Relaxed crystal structures

Ag2Se (Cmcm), no spin, relaxed in r2SCAN:
{"group": "Cmcm", "cell": {"a": 4.703, "b": 7.787, "c": 7.505}, "sites": [["Ag", "4a", 0, 0, 0], ["Ag", "4c", 0, 0.5671, 0.25], ["Se", "4c", 0, 0.2168, 0.25]]}

NaSe (P-62m), relaxed in r2SCAN:
{"group": "P-62m", "cell": {"a": 7.966, "c": 5.657}, "sites": [["Na", "3f", 0.3181, 0, 0], ["Na", "3g", 0.6518, 0, 0.5], ["Se", "2e", 0, 0, 0.2861], ["Se", "4h", "1/3", "2/3", 0.2153]]}

NaSe (P-6m2), relaxed in r2SCAN:
{"group": "P-6m2", "cell": {"a": 4.624, "c": 5.617}, "sites": [["Na", "1c", "1/3", "2/3", 0], ["Na", "1f", "2/3", "1/3", 0.5], ["Se", "2g", 0, 0, 0.2182]]}

NaSe (Amm2), relaxed in r2SCAN:
{"group": "Amm2", "cell": {"a": 5.661, "b": 4.607, "c": 23.948}, "sites": [["Na", "2a", 0, 0, 0.106], ["Na", "2a", 0, 0, 0.4485], ["Na", "2a", 0, 0, 0.7776], ["Na", "2b", 0.5, 0, 0.8847], ["Na", "2b", 0.5, 0, 0.2218], ["Na", "2b", 0.5, 0, 0.5597], ["Se", "4c", 0.2856, 0, -0.0007], ["Se", "4c", 0.2152, 0, 0.3338], ["Se", "4c", 0.215, 0, 0.6662]]}

AgSe5 (C2), relaxed in r2SCAN:
{"group": "C2", "cell": {"a": 7.885, "b": 4.482, "c": 19.35, "beta": 103.07}, "sites": [["Ag", "4c", 0.5784, 0.777, 0.441], ["Se", "4c", 0.1319, -0.0159, 0.0441], ["Se", "4c", 0.0733, 0.6596, 0.1327], ["Se", "4c", 0.0179, 0.0021, 0.2198], ["Se", "4c", 0.2815, 0.0364, 0.3044], ["Se", "4c", 0.2353, 0.7957, 0.4126]]}
